Relaxed structures: Pt(111) on KBr(001) (rock salt structure)

The metal film is strained to fit the substrate, and the learned potential PET-MAD placed it. DFT then relaxed the substrate's upper half and the film's two nearest planes, with the rest of the film rigid.

The interface (9 Br, 9 K and 40 Pt atoms), relaxed in r2SCAN+rVV10:
58
Lattice="4.6221 0 0 0 13.8663 0 0 0 27.7733" pbc="T T F"
Br 2.312 2.307 5.5
K 0.002 4.617 5.517
Br 2.312 6.929 5.5
K 0.002 9.239 5.517
Br 2.312 11.551 5.5
K 0.002 13.861 5.517
Br 0 0 8.8
K 2.311 2.311 8.8
Br 0 4.622 8.8
K 2.311 6.933 8.8
Br 0 9.244 8.8
K 2.311 11.555 8.8
K 0.042 0.02 12.082
K 0.061 9.367 12.137
Br 2.365 11.634 12.096
Br 2.367 2.29 12.155
K 0.063 4.586 12.157
Br 2.403 6.984 12.398
Pt 2.512 1.564 15.191
Pt 2.501 7.112 15.152
Pt 2.508 9.883 15.244
Pt 2.505 12.64 15.208
Pt 0.197 0.158 15.276
Pt 0.191 2.932 15.258
Pt 2.505 4.317 15.254
Pt 0.197 5.704 15.275
Pt 0.187 8.488 15.275
Pt 0.198 11.261 15.251
Pt 3.829 1.126 17.606
Pt 1.529 2.498 17.607
Pt 3.838 3.897 17.619
Pt 1.525 5.275 17.621
Pt 3.829 6.678 17.601
Pt 1.542 8.038 17.585
Pt 3.837 9.444 17.623
Pt 1.525 10.821 17.619
Pt 3.833 12.219 17.608
Pt 1.531 13.594 17.609
Pt 0.54 0.712 19.945
Pt 2.851 2.099 19.945
Pt 0.54 3.485 19.945
Pt 2.851 4.872 19.945
Pt 0.54 6.258 19.945
Pt 2.851 7.645 19.945
Pt 0.54 9.032 19.945
Pt 2.851 10.418 19.945
Pt 0.54 11.805 19.945
Pt 2.851 13.191 19.945
Pt 2.081 0.712 22.211
Pt 4.392 2.098 22.211
Pt 2.081 3.485 22.211
Pt 4.392 4.872 22.211
Pt 2.081 6.258 22.211
Pt 4.392 7.645 22.211
Pt 2.081 9.032 22.211
Pt 4.392 10.418 22.211
Pt 2.081 11.805 22.211
Pt 4.392 13.191 22.211

The substrate's slab alone (9 Br and 9 K atoms), relaxed in r2SCAN+rVV10:
18
Lattice="4.6221 0 0 0 13.8663 0 0 0 27.7733" pbc="T T F"
Br 2.312 2.307 5.5
K 0.002 4.617 5.517
Br 2.312 6.929 5.5
K 0.002 9.239 5.517
Br 2.312 11.551 5.5
K 0.002 13.861 5.517
Br 0 0 8.8
K 2.311 2.311 8.8
Br 0 4.622 8.8
K 2.311 6.933 8.8
Br 0 9.244 8.8
K 2.311 11.555 8.8
K 0.036 4.618 12.048
K 0.036 9.294 12.046
K 0.029 0.014 12.054
Br 2.346 2.312 12.097
Br 2.349 6.956 12.104
Br 2.345 11.59 12.086

The strained film alone (40 Pt atoms), relaxed in r2SCAN+rVV10:
40
Lattice="4.6221 0 0 0 13.8663 0 0 0 27.7733" pbc="T T F"
Pt 0.187 0.108 15.246
Pt 2.498 1.497 15.246
Pt 0.187 2.882 15.248
Pt 2.497 4.271 15.242
Pt 0.186 5.654 15.247
Pt 2.5 7.04 15.245
Pt 0.19 8.427 15.248
Pt 2.498 9.816 15.245
Pt 0.187 11.201 15.248
Pt 2.499 12.589 15.246
Pt 3.845 1.118 17.608
Pt 1.534 2.504 17.61
Pt 3.844 3.892 17.611
Pt 1.533 5.277 17.61
Pt 3.842 6.665 17.605
Pt 1.532 8.051 17.614
Pt 3.847 9.437 17.61
Pt 1.536 10.824 17.61
Pt 3.843 12.211 17.609
Pt 1.532 13.598 17.61
Pt 0.54 0.712 19.945
Pt 2.851 2.099 19.945
Pt 0.54 3.485 19.945
Pt 2.851 4.872 19.945
Pt 0.54 6.258 19.945
Pt 2.851 7.645 19.945
Pt 0.54 9.032 19.945
Pt 2.851 10.418 19.945
Pt 0.54 11.805 19.945
Pt 2.851 13.191 19.945
Pt 2.081 0.712 22.211
Pt 4.392 2.098 22.211
Pt 2.081 3.485 22.211
Pt 4.392 4.872 22.211
Pt 2.081 6.258 22.211
Pt 4.392 7.645 22.211
Pt 2.081 9.032 22.211
Pt 4.392 10.418 22.211
Pt 2.081 11.805 22.211
Pt 4.392 13.191 22.211

The substrate's slab alone (9 Br and 9 K atoms), relaxed in r2SCAN+rVV10:
18
Lattice="4.6221 0 0 0 13.8663 0 0 0 27.7733" pbc="T T F"
Br 2.312 2.307 5.5
K 0.002 4.617 5.517
Br 2.312 6.929 5.5
K 0.002 9.239 5.517
Br 2.312 11.551 5.5
K 0.002 13.861 5.517
Br 0 0 8.8
K 2.311 2.311 8.8
Br 0 4.622 8.8
K 2.311 6.933 8.8
Br 0 9.244 8.8
K 2.311 11.555 8.8
K 0.001 0.001 12.086
Br 2.306 2.309 12.097
K 0.001 4.623 12.086
Br 2.306 6.932 12.097
K 0.001 9.245 12.086
Br 2.306 11.554 12.097

The strained film alone (40 Pt atoms), relaxed in r2SCAN+rVV10:
40
Lattice="4.6221 0 0 0 13.8663 0 0 0 27.7733" pbc="T T F"
Pt 2.587 1.044 14.264
Pt 0.276 2.431 14.264
Pt 2.587 3.818 14.264
Pt 0.276 5.204 14.264
Pt 2.587 6.591 14.264
Pt 0.276 7.978 14.264
Pt 2.587 9.364 14.264
Pt 0.276 10.751 14.264
Pt 2.587 12.137 14.264
Pt 0.276 13.524 14.264
Pt 4.142 1.046 16.58
Pt 1.831 2.433 16.58
Pt 4.142 3.819 16.58
Pt 1.831 5.206 16.58
Pt 4.142 6.593 16.58
Pt 1.831 7.979 16.58
Pt 4.142 9.366 16.58
Pt 1.831 10.752 16.58
Pt 4.142 12.139 16.58
Pt 1.831 13.526 16.58
Pt 1.062 1.049 18.886
Pt 3.373 2.436 18.886
Pt 1.062 3.822 18.886
Pt 3.373 5.209 18.886
Pt 1.062 6.596 18.886
Pt 3.373 7.982 18.886
Pt 1.062 9.369 18.886
Pt 3.373 10.755 18.886
Pt 1.062 12.142 18.886
Pt 3.373 13.529 18.886
Pt 2.602 1.049 21.152
Pt 0.291 2.436 21.152
Pt 2.602 3.822 21.152
Pt 0.291 5.209 21.152
Pt 2.602 6.596 21.152
Pt 0.291 7.982 21.152
Pt 2.602 9.369 21.152
Pt 0.291 10.755 21.152
Pt 2.602 12.142 21.152
Pt 0.291 13.529 21.152
